Relaxed point defects in TaZn2AgNa2O6 (C2/m)

Each is one defect in a periodic cell, named by the atoms that it adds and removes. Nearby atoms may have rearranged, and its site needn't be the most stable one. Unless it was free, the lattice is the bulk crystal's, which may come from another functional.

One O vacancy (Ag8Na16O47Ta8Zn16, charge +2), loosely relaxed in r2SCAN:
95
Lattice="-10.8109 0 0.0538 1.8344 9.2361 -5.5163 1.8344 -9.2361 -5.5163" pbc="T T T"
Ta -1.698 -0.006 -10.988
O -0.913 -1.509 -9.894
O -3.333 -0.001 -9.9
O 2.072 0.019 -9.937
O -0.889 1.481 -9.904
O -6.281 -1.239 -9.723
Na 0.049 -3.021 -8.264
Ag -5.382 0.146 -8.288
Na -2.655 1.599 -8.256
Na 0.034 3.009 -8.276
Na -5.369 -2.993 -8.211
Na -2.658 -1.609 -8.249
Na 2.737 -1.58 -8.244
Ag -0.016 -0.004 -8.228
Na 2.648 1.603 -8.196
Ag -8.028 4.594 -8.228
Na -5.291 3.12 -8.149
O 0.787 -4.577 -6.656
O -4.458 1.414 -6.687
O -7.08 -6.1 -6.609
O -1.633 -6.122 -6.625
O -7.115 -3.162 -6.554
O -1.698 -3.144 -6.609
O -4.415 -1.496 -6.611
O 0.989 -1.461 -6.61
O -1.914 -0.007 -6.58
O 0.971 1.459 -6.587
O -1.722 3.137 -6.635
O -7.1 3.161 -6.572
O -4.608 4.628 -6.55
O 0.785 4.551 -6.645
O -1.679 6.089 -6.634
O -4.603 -4.64 -6.545
O -7.342 0.008 -6.534
O -7.128 6.146 -6.521
Zn 1.841 -6.009 -5.685
Zn -6.109 -7.672 -5.621
Zn 1.807 5.985 -5.587
Ta 1.762 9.029 -5.631
Zn -0.843 -7.702 -5.452
Zn -3.518 -6.147 -5.533
Ta -6.258 -4.617 -5.454
Ta -0.865 -4.623 -5.507
Zn -3.557 -3.093 -5.538
Zn 1.824 -3.081 -5.533
Zn -6.298 -1.524 -5.489
Zn -0.875 -1.535 -5.505
Ta -3.594 -0.038 -5.502
Ta 1.806 -0.006 -5.477
Zn -6.296 1.52 -5.484
Zn -0.893 1.512 -5.493
Zn -3.593 3.087 -5.488
Zn 1.809 3.057 -5.506
Ta -0.904 4.585 -5.546
Zn -3.577 6.131 -5.509
Zn -6.218 7.726 -5.457
Ta -6.278 4.622 -5.437
Zn -0.956 7.655 -5.427
O 0.011 6.127 -4.481
O -5.529 -6.175 -4.373
O -0.034 -6.094 -4.404
O -7.989 -4.726 -4.393
O -2.556 -4.632 -4.436
O -0.053 -3.159 -4.401
O -2.783 -1.479 -4.381
O -5.26 0 -4.402
O 0.13 -0.011 -4.351
O -2.805 1.497 -4.431
O -5.469 3.139 -4.366
O -0.084 3.151 -4.395
O -7.965 4.625 -4.36
O -2.536 4.638 -4.414
O -5.479 6.113 -4.35
O -5.511 -3.167 -4.334
O -8.182 -1.504 -4.346
O -8.186 1.478 -4.325
Ag -4.455 -4.615 -2.782
Na -1.806 -3.039 -2.789
Na -9.867 -1.681 -2.782
Ag -7.149 -0.021 -2.755
Na -1.814 3.069 -2.787
Ag 0.926 4.649 -2.795
Na -7.206 -3.014 -2.693
Na -4.487 -1.61 -2.728
Ag -1.828 0.071 -2.737
Na -9.876 1.627 -2.682
Na -4.481 1.605 -2.748
Na -7.192 3.03 -2.732
Ag -4.478 4.623 -2.734
O -0.72 -1.571 -1.214
O -6.198 -1.456 -1.092
O -6.145 1.477 -1.111
O -3.628 -0.031 -1.034
O -9.091 0.115 -0.85
O -0.623 1.516 -0.913

One O vacancy (Ag8Na16O47Ta8Zn16, charge +1, atomic moments summing to 0.6 μB), loosely relaxed in r2SCAN:
95
Lattice="-10.8109 0 0.0538 1.8344 9.2361 -5.5163 1.8344 -9.2361 -5.5163" pbc="T T T"
Ta -1.729 -0.001 -10.998
O 2.033 -0.01 -9.957
O -6.346 -1.495 -9.862
O -0.93 -1.506 -9.893
O -3.364 -0.034 -9.883
O -0.909 1.466 -9.888
Ag -5.501 0.393 -8.587
Na 0.05 -3.024 -8.25
Na -2.67 -1.606 -8.255
Na 0.04 3.017 -8.253
Na -5.358 -2.957 -8.228
Na -8.058 -1.578 -8.205
Ag -0.003 -0.014 -8.228
Na -2.652 1.602 -8.245
Na 2.668 1.607 -8.234
Na -5.299 3.16 -8.163
Ag -8.052 4.604 -8.215
O -4.412 1.445 -6.66
O -7.075 -6.11 -6.577
O -1.656 -6.127 -6.606
O -4.595 -4.62 -6.564
O 0.792 -4.605 -6.619
O -7.099 -3.154 -6.581
O -1.693 -3.152 -6.607
O -4.415 -1.468 -6.644
O 1.007 -1.477 -6.614
O -7.321 -0.002 -6.551
O -1.9 -0.007 -6.586
O 0.995 1.465 -6.602
O -1.689 3.137 -6.617
O -7.091 3.151 -6.57
O 0.817 4.592 -6.589
O -7.092 6.096 -6.559
O -1.677 6.086 -6.619
O -4.583 4.625 -6.537
Zn 1.846 -6.063 -5.595
Ta 1.782 9.066 -5.61
Zn -6.22 -7.698 -5.493
Zn -0.859 -7.708 -5.458
Zn -3.544 -6.146 -5.494
Ta -6.254 -4.607 -5.477
Ta -0.87 -4.622 -5.497
Zn -3.557 -3.079 -5.517
Zn 1.834 -3.086 -5.527
Zn -6.281 -1.512 -5.516
Zn -0.88 -1.526 -5.498
Ta -3.608 -0.027 -5.549
Ta 1.823 -0.002 -5.493
Zn -6.272 1.517 -5.53
Zn -0.886 1.509 -5.479
Zn -3.572 3.069 -5.488
Zn 1.829 3.068 -5.51
Ta -0.881 4.593 -5.513
Zn -3.57 6.132 -5.497
Zn -6.238 7.693 -5.478
Ta -6.268 4.609 -5.434
Zn -8.966 6.045 -5.43
Zn -0.963 7.666 -5.421
O -5.471 -6.117 -4.366
O -0.054 -6.101 -4.387
O -7.976 -4.679 -4.397
O -2.553 -4.629 -4.416
O -0.063 -3.155 -4.396
O -5.494 -3.142 -4.361
O -8.174 -1.498 -4.351
O -2.778 -1.483 -4.4
O -5.251 0.002 -4.409
O 0.148 -0.016 -4.378
O -2.772 1.476 -4.406
O -5.459 3.12 -4.365
O -0.068 3.142 -4.378
O -2.532 4.621 -4.398
O -5.471 6.101 -4.35
O -0.039 6.118 -4.429
O -8.181 1.471 -4.336
O -7.938 4.596 -4.34
Ag -4.456 -4.601 -2.759
Na -1.794 -3.025 -2.76
Na -9.867 -1.668 -2.769
Ag -7.147 -0.012 -2.754
Na -1.8 3.049 -2.757
Na -7.192 -3.013 -2.71
Na -4.482 -1.598 -2.739
Ag -1.822 0.068 -2.747
Na -9.868 1.617 -2.683
Na -4.487 1.593 -2.747
Na -7.186 3.01 -2.711
Ag -9.88 4.631 -2.72
Ag -4.477 4.611 -2.732
O -0.764 -1.518 -1.22
O -6.211 -1.466 -1.091
O -6.203 1.474 -1.069
O -3.682 -0.023 -1.038
O -0.659 1.518 -0.951
O -9.102 0.057 -0.928

One Zn vacancy (Ag8Na16O48Ta8Zn15, charge -2), loosely relaxed in r2SCAN:
95
Lattice="-10.8109 0 0.0538 1.8344 9.2361 -5.5163 1.8344 -9.2361 -5.5163" pbc="T T T"
O -6.325 -1.541 -9.913
O -0.94 -1.471 -9.893
O -3.424 0.008 -9.934
O 1.994 0 -9.909
O -0.962 1.484 -9.88
O -6.269 1.348 -9.801
Na -0.014 -2.98 -8.254
Na 2.759 -1.625 -8.298
Ag 0.058 0.025 -8.272
Na -2.681 1.613 -8.255
Na 2.751 1.621 -8.308
Na -5.372 3.002 -8.292
Ag 2.618 -4.693 -8.151
Ag -2.652 -4.59 -8.224
Na -5.377 -3.054 -8.245
Na -2.669 -1.59 -8.247
Ag -5.373 -0.07 -8.217
Na -0.004 3.038 -8.233
O -6.937 -6.102 -6.678
O 0.701 -4.488 -6.656
O -1.674 -6.101 -6.616
O -4.579 -4.603 -6.586
O -7.084 -3.124 -6.613
O -1.749 -3.111 -6.561
O 1.033 -1.469 -6.637
O -4.376 -1.427 -6.619
O -1.894 0.016 -6.589
O -4.379 1.509 -6.596
O 1.03 1.493 -6.623
O -7.066 3.132 -6.611
O -1.683 3.152 -6.6
O -4.574 4.624 -6.579
O 0.801 4.613 -6.565
O -7.043 6.078 -6.644
O -1.671 6.101 -6.6
O -7.297 0 -6.544
Ta -3.573 -9.208 -5.492
Ta 1.829 -9.141 -5.515
Zn -6.321 -7.688 -5.475
Zn -0.825 -7.689 -5.505
Zn -3.571 -6.092 -5.491
Ta -6.343 -4.669 -5.512
Ta -0.802 -4.674 -5.464
Zn -3.573 -3.119 -5.493
Zn 1.837 -3.145 -5.52
Zn -6.262 -1.56 -5.466
Zn -0.879 -1.559 -5.519
Ta -3.571 0.015 -5.491
Ta 1.834 -0.013 -5.518
Zn -6.267 1.533 -5.487
Zn -0.875 1.533 -5.498
Zn -3.571 3.102 -5.492
Zn 1.833 3.098 -5.518
Ta -6.273 4.632 -5.515
Ta -0.871 4.633 -5.465
Zn -3.572 6.168 -5.49
Zn 1.832 6.156 -5.517
Zn -6.322 7.721 -5.452
Zn -0.826 7.723 -5.528
O -5.471 -6.101 -4.367
O -2.569 -4.601 -4.396
O -5.393 -3.109 -4.416
O -0.062 -3.125 -4.369
O -2.769 -1.428 -4.363
O -5.251 0.015 -4.393
O 0.152 -0.002 -4.438
O -8.177 1.492 -4.359
O -2.767 1.508 -4.386
O -0.079 3.13 -4.372
O -5.462 3.151 -4.384
O -7.947 4.614 -4.417
O -2.569 4.624 -4.401
O -5.473 6.1 -4.38
O -0.207 -6.103 -4.305
O -7.845 -4.488 -4.322
O -8.178 -1.469 -4.344
O -0.1 6.076 -4.336
Ag -9.766 -4.689 -2.83
Ag -4.494 -4.59 -2.756
Ag -1.771 -0.07 -2.766
Na -7.144 3.039 -2.751
Na -1.77 -3.054 -2.737
Na -7.13 -2.98 -2.726
Na -4.475 -1.589 -2.733
Na 0.908 -1.625 -2.738
Ag -7.202 0.026 -2.711
Na -9.899 1.619 -2.674
Na -4.466 1.615 -2.73
Na -1.777 3.002 -2.693
O -0.877 1.348 -1.181
O -6.205 -1.47 -1.091
O -0.82 -1.54 -1.07
O -9.142 0.003 -1.07
O -6.183 1.486 -1.103
O -3.72 0.012 -1.05

One Ta vacancy (Ag8Na16O48Ta7Zn16, charge -5), loosely relaxed in r2SCAN:
95
Lattice="-10.8109 0 0.0538 1.8344 9.2361 -5.5163 1.8344 -9.2361 -5.5163" pbc="T T T"
O -1.021 -1.5 -9.871
O -3.432 0.002 -9.928
O -1.027 1.498 -9.867
O -6.155 -1.78 -9.673
O 1.723 0 -9.73
O -6.166 1.78 -9.668
Na 2.782 -1.534 -8.376
Ag -5.55 -0.002 -8.361
Na 2.777 1.534 -8.373
Na 0.029 -2.94 -8.311
Na -2.74 -1.585 -8.283
Na -2.745 1.585 -8.281
Na 0.024 2.938 -8.311
Ag 2.745 4.618 -8.271
Ag -0.054 -0.001 -8.245
Na -5.33 -3.108 -8.14
Na -5.334 3.104 -8.137
O -1.71 -6.003 -6.681
O 0.767 -4.494 -6.663
O 0.765 4.491 -6.666
O -1.715 5.997 -6.683
O -7.063 -6.077 -6.571
O -7.09 -3.141 -6.581
O -1.705 -3.069 -6.587
O -4.383 -1.458 -6.613
O 1.064 -1.473 -6.637
O -1.906 -0.002 -6.596
O -4.382 1.458 -6.61
O 1.065 1.472 -6.635
O -7.089 3.134 -6.575
O -1.704 3.065 -6.582
O -7.071 6.064 -6.572
O -4.603 -4.622 -6.547
O -7.267 -0.002 -6.506
O -4.605 4.619 -6.546
Ta -0.836 -4.655 -5.558
Ta -0.834 4.656 -5.558
Zn -0.56 -7.888 -5.547
Zn 1.831 -6.459 -5.509
Zn -3.571 -6.17 -5.489
Zn -3.574 -3.101 -5.489
Zn 1.833 -3.088 -5.517
Zn -6.267 -1.549 -5.498
Zn -0.877 -1.546 -5.483
Ta -8.975 -0.001 -5.46
Ta -3.57 -0.001 -5.49
Zn -6.266 1.544 -5.495
Zn -0.876 1.545 -5.481
Zn -3.57 3.101 -5.49
Zn 1.834 3.088 -5.515
Zn -3.571 6.169 -5.489
Zn 1.832 6.479 -5.515
Zn -0.57 7.885 -5.543
Zn -6.595 -7.898 -5.433
Ta -6.308 -4.661 -5.425
Ta -6.308 4.654 -5.422
Zn -6.567 7.875 -5.438
O 0.124 -0.001 -4.471
O -0.074 -6.066 -4.409
O -2.54 -4.62 -4.436
O -5.443 -3.069 -4.394
O -0.056 -3.136 -4.402
O -2.762 -1.46 -4.367
O -5.236 -0.001 -4.384
O -2.758 1.455 -4.365
O -5.436 3.067 -4.392
O -0.052 3.138 -4.4
O -2.537 4.619 -4.432
O -0.073 6.069 -4.412
O -5.429 -5.995 -4.293
O -7.919 -4.502 -4.326
O -8.21 -1.476 -4.34
O -8.207 1.472 -4.34
O -7.911 4.491 -4.316
O -5.43 6 -4.299
Na -1.814 -3.106 -2.842
Na -1.806 3.105 -2.84
Ag 0.918 4.617 -2.758
Ag -4.489 -4.617 -2.73
Na -7.174 -2.946 -2.674
Na -4.406 -1.587 -2.696
Na 0.884 -1.536 -2.657
Ag -7.089 -0.002 -2.735
Na -4.397 1.584 -2.698
Na -7.164 2.936 -2.67
Ag -4.486 4.617 -2.732
Ag -1.591 0.002 -2.614
Na -9.921 1.533 -2.6
O -0.987 -1.781 -1.309
O -0.975 1.784 -1.305
O -8.866 -0.008 -1.249
O -6.125 -1.502 -1.107
O -3.711 -0.002 -1.055
O -6.111 1.499 -1.115
Ta -5.405 0.002 0.025

One interstitial O atom (Ag8Na16O49Ta8Zn16, charge -2), loosely relaxed in r2SCAN:
97
Lattice="-10.8109 0 0.0538 1.8344 9.2361 -5.5163 1.8344 -9.2361 -5.5163" pbc="T T T"
Ta -7.054 -0.001 -10.919
Ta -1.728 0 -10.775
O -6.295 -1.5 -9.856
O 2.117 -0.001 -9.882
O -6.295 1.499 -9.856
O -3.498 0 -9.815
O -1.126 -1.532 -9.695
O -1.125 1.53 -9.694
Na 0.068 -3.014 -8.31
Na 2.723 -1.611 -8.291
Ag 0.116 0 -8.32
Na 2.723 1.61 -8.291
Na 0.068 3.014 -8.309
Na -5.389 -3.016 -8.218
Na -5.389 3.015 -8.218
Na -2.739 -1.554 -8.097
Ag -5.337 0 -8.15
Na -2.739 1.554 -8.097
O -1.62 -3.294 -6.762
O -1.62 3.294 -6.762
O -7.48 -0.001 -6.698
O -1.647 -6.183 -6.619
O -7.086 -6.084 -6.594
O 0.849 -4.672 -6.639
O -7.108 -3.147 -6.576
O 0.931 -1.493 -6.617
O 0.931 1.492 -6.617
O -7.108 3.147 -6.577
O 0.85 4.671 -6.638
O -7.086 6.083 -6.593
O -1.648 6.182 -6.619
O -4.601 -4.635 -6.527
O -4.438 -1.485 -6.543
O -1.932 -0.001 -6.503
O -4.438 1.484 -6.545
O -4.601 4.635 -6.526
Zn -0.71 -7.71 -5.607
Zn -3.587 -3.122 -5.641
Zn 1.814 -3.093 -5.551
Zn -6.283 -1.535 -5.636
Zn -0.884 -1.526 -5.623
Zn -6.282 1.534 -5.636
Zn -0.884 1.525 -5.624
Zn -3.588 3.12 -5.641
Zn 1.815 3.092 -5.552
Zn -0.71 7.708 -5.607
Zn -6.226 -7.722 -5.483
Zn -8.948 -6.151 -5.493
Zn -3.544 -6.185 -5.476
Ta -0.854 -4.64 -5.548
Ta -0.854 4.638 -5.548
Zn -8.948 6.15 -5.493
Zn -3.543 6.184 -5.478
Zn -6.227 7.721 -5.482
Ta -6.289 -4.633 -5.404
Ta -8.974 -0.001 -5.425
Ta -6.289 4.632 -5.403
Ta -3.576 0.001 -5.123
O -2.624 -1.769 -4.642
O -5.581 -0.001 -4.627
O -2.623 1.769 -4.642
O -2.494 -4.692 -4.45
O -0.023 -6.163 -4.436
O -7.988 -4.622 -4.366
O -0.035 -3.202 -4.443
O -8.198 -1.494 -4.377
O 0.214 -0.001 -4.357
O -8.198 1.492 -4.377
O -0.034 3.2 -4.443
O -7.988 4.62 -4.366
O -2.494 4.691 -4.45
O -0.022 6.161 -4.436
O -5.546 -6.121 -4.338
O -5.541 -3.197 -4.288
O -5.541 3.196 -4.29
O -5.548 6.12 -4.337
O -3.589 0 -3.258
Ag -1.505 -0.002 -2.874
Ag -4.417 -4.612 -2.825
Ag 0.89 -4.624 -2.769
Na -1.793 -2.98 -2.829
Ag -7.007 0 -2.766
Na -1.793 2.979 -2.829
Ag -4.418 4.612 -2.825
Ag 0.89 4.622 -2.769
Na -7.233 -3.02 -2.697
Na -9.836 -1.608 -2.689
Na -9.837 1.607 -2.689
Na -7.233 3.019 -2.698
Na -4.588 -1.737 -2.613
Na -4.588 1.738 -2.613
O -0.732 -1.454 -1.119
O -0.733 1.453 -1.119
O -6.217 -1.453 -1.001
O -9.066 0 -1.038
O -6.216 1.454 -1.001
O -3.667 -0.001 -0.627

One interstitial Na atom (Ag8Na17O48Ta8Zn16, charge +1), loosely relaxed in r2SCAN:
97
Lattice="-10.8109 0 0.0538 1.8344 9.2361 -5.5163 1.8344 -9.2361 -5.5163" pbc="T T T"
O -6.295 -1.51 -9.965
O 2.09 -0.082 -9.954
O -3.433 -0.035 -9.97
O -6.343 1.489 -9.966
O -0.889 -1.417 -9.884
Zn 0.86 1.33 -9.858
O -1.024 1.488 -9.908
Na 0.064 -3.052 -8.266
Na -5.35 -3.028 -8.273
Na -8.023 -1.623 -8.287
Na -2.69 -1.614 -8.281
Ag -5.315 -0.028 -8.309
Na -2.688 1.582 -8.279
Na -5.33 3.012 -8.288
Na -7.854 1.588 -8.175
Na -0.021 3.157 -8.169
Ag -0.151 -0.189 -8.084
O 1.046 1.426 -6.766
O -7.029 -6.11 -6.652
O -1.852 -5.789 -6.727
O 1.112 -1.555 -6.667
O -7.089 3.132 -6.661
O -1.671 6.06 -6.678
O 0.817 -4.727 -6.552
O -4.583 -4.613 -6.592
O -7.073 -3.166 -6.636
O -1.622 -3.066 -6.58
O -4.366 -1.498 -6.619
O -7.268 -0.031 -6.628
O -1.926 0.029 -6.604
O -4.392 1.459 -6.63
O -1.685 3.12 -6.608
O -4.586 4.586 -6.615
O 0.825 4.641 -6.638
O -7.081 6.066 -6.644
Zn -8.879 -6.185 -5.607
Ta 1.862 -0.032 -5.598
Zn -6.266 1.498 -5.559
Zn 1.84 3.076 -5.581
Ta -0.854 4.653 -5.553
Zn -6.254 -7.717 -5.509
Zn -3.573 -6.131 -5.514
Ta -6.244 -4.618 -5.51
Ta -0.876 -4.603 -5.479
Zn -8.94 -3.127 -5.498
Zn -3.532 -3.087 -5.533
Zn -6.259 -1.547 -5.537
Zn -0.868 -1.541 -5.5
Ta -3.573 -0.013 -5.483
Zn -0.875 1.538 -5.521
Zn -3.557 3.055 -5.535
Ta -6.273 4.583 -5.542
Zn -8.945 6.138 -5.543
Zn -3.566 6.101 -5.519
Zn -6.278 7.651 -5.501
Zn -0.857 7.7 -5.549
O 0.155 -0.015 -4.509
O -8.155 1.466 -4.461
O -5.483 3.093 -4.456
O -0.014 3.135 -4.466
O -2.53 4.644 -4.451
O -5.462 -6.128 -4.411
O -7.932 -4.628 -4.424
O -2.549 -4.584 -4.381
O -5.463 -3.149 -4.403
O -0.034 -3.14 -4.394
O -8.144 -1.47 -4.389
O -2.74 -1.445 -4.365
O -5.273 -0.029 -4.436
O -7.934 4.601 -4.431
O -5.447 6.065 -4.413
O -0.06 6.106 -4.434
O -0.18 -6.146 -4.343
O -2.76 1.437 -4.338
Na -1.551 -0.097 -2.984
Na -4.69 1.623 -2.951
Na -1.689 3.197 -2.922
Ag -9.85 -4.656 -2.793
Ag -4.524 -4.66 -2.765
Na -7.184 -3.045 -2.757
Na -1.786 -3.013 -2.77
Na -9.813 -1.66 -2.76
Na -4.518 -1.691 -2.82
Ag -7.181 -0.019 -2.766
Na -9.753 1.625 -2.834
Na -7.172 3.042 -2.761
Ag -9.823 4.628 -2.781
Ag -4.544 4.717 -2.825
O -0.537 1.401 -1.37
Ag -2.699 1.531 -1.26
O -0.816 -1.442 -1.224
O -3.853 -0.278 -1.207
O -6.252 -1.58 -1.083
O -9.043 -0.052 -1.102
O -6.17 1.454 -1.14
Ta -5.457 -0.073 -0.077
Ta -10.738 -0.024 -0.091

One interstitial Ag atom (Ag9Na16O48Ta8Zn16, charge +1), loosely relaxed in r2SCAN:
97
Lattice="-10.8109 0 0.0538 1.8344 9.2361 -5.5163 1.8344 -9.2361 -5.5163" pbc="T T T"
Ta -1.787 -0.026 -10.94
O 2.017 -0.029 -9.974
O -6.33 -1.504 -9.882
O -3.45 -0.008 -9.868
O -6.317 1.452 -9.862
O -0.978 1.489 -9.879
O -0.982 -1.5 -9.794
Na 0.096 -3.181 -8.412
Ag 0.236 0.08 -8.442
Na -2.849 -1.637 -8.336
Na 0.036 2.991 -8.286
Ag -2.681 -4.645 -8.224
Na -5.392 -3.042 -8.249
Na -8.03 -1.627 -8.235
Ag -5.393 0.006 -8.222
Na -8.019 1.593 -8.224
Na -2.671 1.585 -8.22
Na -5.354 2.997 -8.243
Ag -8.031 4.548 -8.182
Ag -2.712 4.592 -8.238
O -1.634 -3.157 -6.691
O 1.114 -1.511 -6.658
O 1.015 1.395 -6.672
O -7.057 -6.122 -6.606
O -1.672 -6.148 -6.632
O -4.603 -4.621 -6.581
O 0.797 -4.636 -6.638
O -7.09 -3.159 -6.612
O -4.419 -1.482 -6.615
Zn -0.774 -1.439 -6.607
O -7.253 -0.011 -6.56
O -1.973 0.02 -6.623
O -4.397 1.479 -6.552
O -7.082 3.137 -6.6
O -1.669 3.088 -6.623
O -4.601 4.606 -6.574
O 0.798 4.558 -6.613
O -7.06 6.097 -6.569
O -1.715 6.055 -6.596
Zn -6.282 -7.715 -5.465
Zn -0.897 -7.712 -5.47
Zn -3.603 -6.162 -5.486
Zn 1.807 -6.165 -5.474
Ta -0.861 -4.656 -5.525
Ta -6.305 -4.646 -5.502
Zn -3.647 -3.137 -5.466
Zn 1.817 -3.126 -5.527
Zn -6.281 -1.572 -5.495
Zn -0.855 1.494 -5.492
Zn -6.242 1.561 -5.501
Zn -3.587 3.065 -5.485
Zn 1.833 3.094 -5.534
Ta -0.875 4.548 -5.52
Ta -6.273 4.615 -5.474
Zn -3.578 6.124 -5.464
Zn 1.825 6.133 -5.517
Zn -0.845 7.65 -5.53
Zn -6.28 7.687 -5.459
Ta -8.881 0.04 -5.422
Ta -3.657 -0.042 -5.439
O -2.56 -4.622 -4.472
O -0.082 -6.169 -4.424
O -5.468 -6.102 -4.367
O -7.978 -4.658 -4.414
O -5.535 -3.165 -4.365
O -8.18 -1.505 -4.365
O -5.307 0.03 -4.37
O -2.729 1.402 -4.376
O -8.076 1.538 -4.406
O -5.451 3.149 -4.361
O -0.048 3.139 -4.384
O -2.553 4.548 -4.422
O -7.961 4.612 -4.4
O -5.471 6.075 -4.351
O -0.054 6.08 -4.444
O 0.018 -3.364 -4.325
O -3.094 -1.578 -4.299
O 0.367 0.234 -4.319
Ag -0.986 -1.36 -4.16
Na -7.197 -3.072 -2.729
Na -4.589 -1.644 -2.654
Ag -7.193 -0.008 -2.714
Na -4.581 1.638 -2.721
Na -7.19 3.028 -2.731
Na -1.765 3.033 -2.749
Ag -9.884 4.615 -2.713
Na -1.87 -3.236 -2.648
Na -9.692 -1.646 -2.556
Na -9.85 1.651 -2.65
Ag -2.092 0.28 -2.479
O -0.788 -1.486 -1.162
O -6.223 1.441 -1.066
O -0.733 1.493 -1.097
O -6.237 -1.498 -1.035
O -3.755 -0.071 -0.964
O -9.092 -0.015 -1.034
Ta -10.784 -0.022 0.032

One interstitial Zn atom (Ag8Na16O48Ta8Zn17, charge +2), loosely relaxed in r2SCAN:
97
Lattice="-10.8109 0 0.0538 1.8344 9.2361 -5.5163 1.8344 -9.2361 -5.5163" pbc="T T T"
O 1.944 -0.026 -10.191
O -6.431 -1.519 -10.051
O -3.474 -0.02 -9.86
O -6.343 1.408 -9.926
O -0.95 1.447 -9.867
O -0.989 -1.499 -9.847
Na 2.782 -1.588 -8.37
Na 0.074 -3.076 -8.31
Na -2.736 -1.634 -8.293
Ag -5.378 -0.013 -8.28
Ag 0.118 0.019 -8.334
Na -8.021 1.595 -8.267
Ag -2.668 -4.65 -8.22
Na -5.342 -3.043 -8.215
Na -2.645 1.574 -8.231
Na -5.345 2.994 -8.215
Na 0.035 2.979 -8.191
Ag -2.72 4.561 -8.196
O 1.092 -1.497 -6.715
O -7.051 -6.062 -6.592
O -1.698 -3.197 -6.636
O -7.027 -3.15 -6.604
O -4.349 -1.496 -6.579
O -7.277 -0.015 -6.613
O -1.888 -0.035 -6.575
O 1.021 1.436 -6.637
O -4.344 1.467 -6.586
O -7.068 3.098 -6.577
O -1.651 3.13 -6.582
O -7.077 6.004 -6.609
O -1.631 -6.099 -6.515
O -4.551 -4.63 -6.543
O -4.562 4.588 -6.518
O 0.838 4.607 -6.54
O -1.721 6.069 -6.545
O 0.821 -4.531 -6.443
Zn -0.757 -1.563 -6.118
Zn -8.827 -3.088 -5.573
Zn -6.309 -7.711 -5.472
Zn -8.901 -6.127 -5.457
Zn -3.556 -6.15 -5.453
Ta -6.213 -4.647 -5.45
Zn -6.242 -1.569 -5.488
Ta -8.888 0.02 -5.486
Ta -3.599 -0.014 -5.49
Zn -6.236 1.54 -5.523
Zn -0.863 1.497 -5.471
Zn -8.936 3.085 -5.517
Zn -8.969 6.077 -5.463
Zn -3.587 6.125 -5.465
Ta -3.68 9.211 -5.483
Ta -0.856 -4.595 -5.372
Zn -3.541 -3.101 -5.439
Zn -3.562 3.077 -5.443
Ta -6.264 4.596 -5.446
Ta -0.874 4.562 -5.434
Zn -6.316 7.68 -5.449
Zn -1.019 7.667 -5.426
Zn -0.978 -7.665 -5.336
O -7.908 -4.626 -4.361
O -2.575 -4.639 -4.356
O -5.433 -3.137 -4.357
O -8.143 -1.517 -4.425
O -5.272 0.009 -4.415
O 0.21 -0.002 -4.42
O -8.133 1.456 -4.38
O -2.723 1.453 -4.391
O -0.04 3.123 -4.353
O -7.923 4.575 -4.353
O -5.502 6.097 -4.36
O -0.052 6.12 -4.411
O -5.463 -6.123 -4.344
O -0.068 -6.077 -4.293
O -0.276 -2.991 -4.29
O -2.809 -1.448 -4.254
O -5.444 3.119 -4.342
O -2.519 4.584 -4.335
Zn -1.004 -1.219 -3.576
Ag -9.845 -4.592 -2.754
Na -9.827 1.63 -2.757
Na -7.111 -3.091 -2.695
Na -4.521 -1.637 -2.701
Ag -7.113 0.001 -2.744
Na -4.657 1.674 -2.737
Na -7.202 3.024 -2.697
Ag -9.821 4.641 -2.735
Na -1.939 -3.311 -2.59
Na -9.485 -1.681 -2.615
Na -1.707 3.206 -2.63
Ag -2.253 0.6 -2.39
O -0.719 -1.322 -1.57
O -0.63 1.602 -1.189
O -6.299 -1.508 -1.054
O -3.883 -0.088 -1.064
O -9.049 -0.009 -1.088
O -6.252 1.493 -1.034
Ta 0.001 0.008 -0.203
